Relaxed surfaces of Fe3Pd (P4/nmm)

Miller indices refer to the conventional cell with roughly a = 2.9 Å, c = 12.5 Å. A slab's termination, or an adsorbate's site, needn't be the most stable one. Unless it was free, the lattice is the bulk crystal's, which may come from another functional.

A (001) slab (6 Fe and 2 Pd atoms, net moment 17.6 μB), relaxed in RPBE with the first 4 atoms held:
8
Lattice="2.9336 0 0 0 2.9336 0 0 0 24.9571" pbc="T T F"
Fe 0.733 0.733 5.921
Fe 2.2 2.2 7.218
Pd 0.733 0.733 8.96
Fe 2.2 2.2 10.628
Fe 0.733 0.733 12.053
Fe 2.2 2.2 13.479
Fe 0.733 0.733 14.927
Pd 2.2 2.2 16.505

A (001) slab with H added as an adsorbate (30 Fe, 1 H and 10 Pd atoms, net moment 87.8 μB), relaxed in RPBE with the first 20 atoms held:
41
Lattice="2.9336 5.8671 0 -5.8671 2.9336 0 0 0 24.9571" pbc="T T F"
Pd -3.667 2.2 5.951
Pd -0.733 2.2 5.951
Pd -3.667 5.134 5.951
Pd -0.733 5.134 5.951
Pd 2.2 5.134 5.951
Fe -5.134 3.667 7.529
Fe -2.2 3.667 7.529
Fe 0.733 3.667 7.529
Fe -2.2 6.601 7.529
Fe 0.733 6.601 7.529
Fe -3.667 2.2 8.977
Fe -0.733 2.2 8.977
Fe -3.667 5.134 8.977
Fe -0.733 5.134 8.977
Fe 2.2 5.134 8.977
Fe -5.134 3.667 10.41
Fe -2.2 3.667 10.41
Fe 0.733 3.667 10.41
Fe -2.2 6.601 10.41
Fe 0.733 6.601 10.41
Fe -3.671 2.199 11.838
Fe -0.734 2.204 11.838
Fe -3.667 5.134 11.835
Fe -0.732 5.13 11.838
Fe 2.204 5.135 11.838
Pd -5.128 3.674 13.502
Pd -2.207 3.672 13.502
Pd 0.741 3.662 13.502
Pd -2.205 6.593 13.502
Pd 0.733 6.601 13.493
Fe -3.668 2.187 15.233
Fe -0.746 2.201 15.233
Fe -0.721 5.133 15.233
Fe 2.201 5.147 15.233
Fe -3.667 5.134 15.289
Fe -5.145 3.649 16.531
Fe -2.183 3.655 16.531
Fe 0.716 3.679 16.531
Fe -2.189 6.618 16.531
Fe 0.733 6.601 16.544
H -3.667 5.134 16.999

A (001) slab with H added as an adsorbate (30 Fe, 1 H and 10 Pd atoms, net moment 87.8 μB), relaxed in RPBE with the first 20 atoms held:
41
Lattice="2.9336 5.8671 0 -5.8671 2.9336 0 0 0 24.9571" pbc="T T F"
Pd -3.667 2.2 5.951
Pd -0.733 2.2 5.951
Pd -3.667 5.134 5.951
Pd -0.733 5.134 5.951
Pd 2.2 5.134 5.951
Fe -5.134 3.667 7.529
Fe -2.2 3.667 7.529
Fe 0.733 3.667 7.529
Fe -2.2 6.601 7.529
Fe 0.733 6.601 7.529
Fe -3.667 2.2 8.977
Fe -0.733 2.2 8.977
Fe -3.667 5.134 8.977
Fe -0.733 5.134 8.977
Fe 2.2 5.134 8.977
Fe -5.134 3.667 10.41
Fe -2.2 3.667 10.41
Fe 0.733 3.667 10.41
Fe -2.2 6.601 10.41
Fe 0.733 6.601 10.41
Fe -3.668 2.204 11.833
Fe -0.732 2.194 11.834
Fe -3.662 5.135 11.84
Fe -0.738 5.133 11.837
Fe 2.197 5.135 11.839
Pd -5.127 3.657 13.506
Pd -2.203 3.661 13.506
Pd 0.727 3.659 13.491
Pd -2.19 6.611 13.506
Pd 0.725 6.613 13.496
Fe -0.744 2.194 15.236
Fe -3.668 5.134 15.227
Fe -0.713 5.145 15.229
Fe 2.167 5.125 15.218
Fe -3.636 2.206 15.316
Fe 0.73 3.617 16.542
Fe -5.16 3.656 16.523
Fe -2.133 3.766 16.544
Fe -2.234 6.611 16.519
Fe 0.785 6.562 16.559
H -4.02 2.189 17.008

A (001) slab with H added as an adsorbate (30 Fe, 1 H and 10 Pd atoms, net moment 87.9 μB), relaxed in RPBE with the first 20 atoms held:
41
Lattice="2.9336 5.8671 0 -5.8671 2.9336 0 0 0 24.9571" pbc="T T F"
Pd -3.667 2.2 5.951
Pd -0.733 2.2 5.951
Pd -3.667 5.134 5.951
Pd -0.733 5.134 5.951
Pd 2.2 5.134 5.951
Fe -5.134 3.667 7.529
Fe -2.2 3.667 7.529
Fe 0.733 3.667 7.529
Fe -2.2 6.601 7.529
Fe 0.733 6.601 7.529
Fe -3.667 2.2 8.977
Fe -0.733 2.2 8.977
Fe -3.667 5.134 8.977
Fe -0.733 5.134 8.977
Fe 2.2 5.134 8.977
Fe -5.134 3.667 10.41
Fe -2.2 3.667 10.41
Fe 0.733 3.667 10.41
Fe -2.2 6.601 10.41
Fe 0.733 6.601 10.41
Fe -3.671 2.202 11.829
Fe -0.731 2.192 11.836
Fe -3.669 5.142 11.836
Fe -0.729 5.132 11.829
Fe 2.2 5.134 11.841
Pd -5.13 3.674 13.522
Pd -2.2 3.667 13.467
Pd 0.729 3.66 13.522
Pd -2.185 6.613 13.502
Pd 0.718 6.588 13.502
Fe -3.644 2.237 15.247
Fe -0.807 2.197 15.223
Fe -3.594 5.137 15.223
Fe -0.756 5.097 15.247
Fe 2.2 5.134 15.236
Fe 0.702 6.485 16.542
Fe -2.169 6.716 16.542
Fe 0.765 3.528 16.576
Fe -2.2 3.667 16.595
Fe -5.166 3.806 16.576
H 0.733 2.2 17.669

A (001) slab with N added as an adsorbate (30 Fe, 1 N and 10 Pd atoms, net moment 87.4 μB), relaxed in RPBE with the first 20 atoms held:
41
Lattice="2.9336 5.8671 0 -5.8671 2.9336 0 0 0 24.9571" pbc="T T F"
Pd -3.667 2.2 5.951
Pd -0.733 2.2 5.951
Pd -3.667 5.134 5.951
Pd -0.733 5.134 5.951
Pd 2.2 5.134 5.951
Fe -5.134 3.667 7.529
Fe -2.2 3.667 7.529
Fe 0.733 3.667 7.529
Fe -2.2 6.601 7.529
Fe 0.733 6.601 7.529
Fe -3.667 2.2 8.977
Fe -0.733 2.2 8.977
Fe -3.667 5.134 8.977
Fe -0.733 5.134 8.977
Fe 2.2 5.134 8.977
Fe -5.134 3.667 10.41
Fe -2.2 3.667 10.41
Fe 0.733 3.667 10.41
Fe -2.2 6.601 10.41
Fe 0.733 6.601 10.41
Fe -0.741 2.208 11.829
Fe -3.675 5.126 11.829
Fe -0.725 5.141 11.829
Fe 2.208 5.126 11.829
Fe -3.667 2.2 11.855
Pd -5.163 3.696 13.504
Pd -2.171 3.696 13.504
Pd 0.733 3.667 13.498
Pd -2.23 6.571 13.504
Pd 0.763 6.571 13.504
Fe -3.667 2.2 15.047
Fe -0.681 2.209 15.278
Fe -0.725 5.081 15.278
Fe 2.147 5.125 15.278
Fe -3.676 5.187 15.278
Fe -5.093 3.501 16.578
Fe -2.367 3.626 16.578
Fe 0.733 3.667 16.635
Fe -2.034 6.642 16.578
Fe 0.692 6.767 16.578
N -3.667 2.2 17.049

A (001) slab (30 Fe and 10 Pd atoms, net moment 88.3 μB), relaxed in RPBE with the first 20 atoms held:
40
Lattice="2.9336 5.8671 0 -5.8671 2.9336 0 0 0 24.9571" pbc="T T F"
Pd -3.667 2.2 5.951
Pd -0.733 2.2 5.951
Pd -3.667 5.134 5.951
Pd -0.733 5.134 5.951
Pd 2.2 5.134 5.951
Fe -5.134 3.667 7.529
Fe -2.2 3.667 7.529
Fe 0.733 3.667 7.529
Fe -2.2 6.601 7.529
Fe 0.733 6.601 7.529
Fe -3.667 2.2 8.977
Fe -0.733 2.2 8.977
Fe -3.667 5.134 8.977
Fe -0.733 5.134 8.977
Fe 2.2 5.134 8.977
Fe -5.134 3.667 10.41
Fe -2.2 3.667 10.41
Fe 0.733 3.667 10.41
Fe -2.2 6.601 10.41
Fe 0.733 6.601 10.41
Fe -3.667 2.2 11.839
Fe -0.734 2.2 11.838
Fe -3.667 5.133 11.838
Fe -0.733 5.134 11.838
Fe 2.201 5.134 11.838
Pd -5.135 3.667 13.503
Pd -2.2 3.668 13.503
Pd 0.733 3.667 13.5
Pd -2.2 6.6 13.503
Pd 0.734 6.6 13.503
Fe -3.667 2.2 15.247
Fe -0.733 2.203 15.248
Fe -3.67 5.134 15.248
Fe -0.73 5.133 15.248
Fe 2.2 5.131 15.248
Fe -5.137 3.663 16.544
Fe -2.204 3.671 16.544
Fe 0.733 3.667 16.549
Fe -2.197 6.597 16.544
Fe 0.737 6.604 16.544
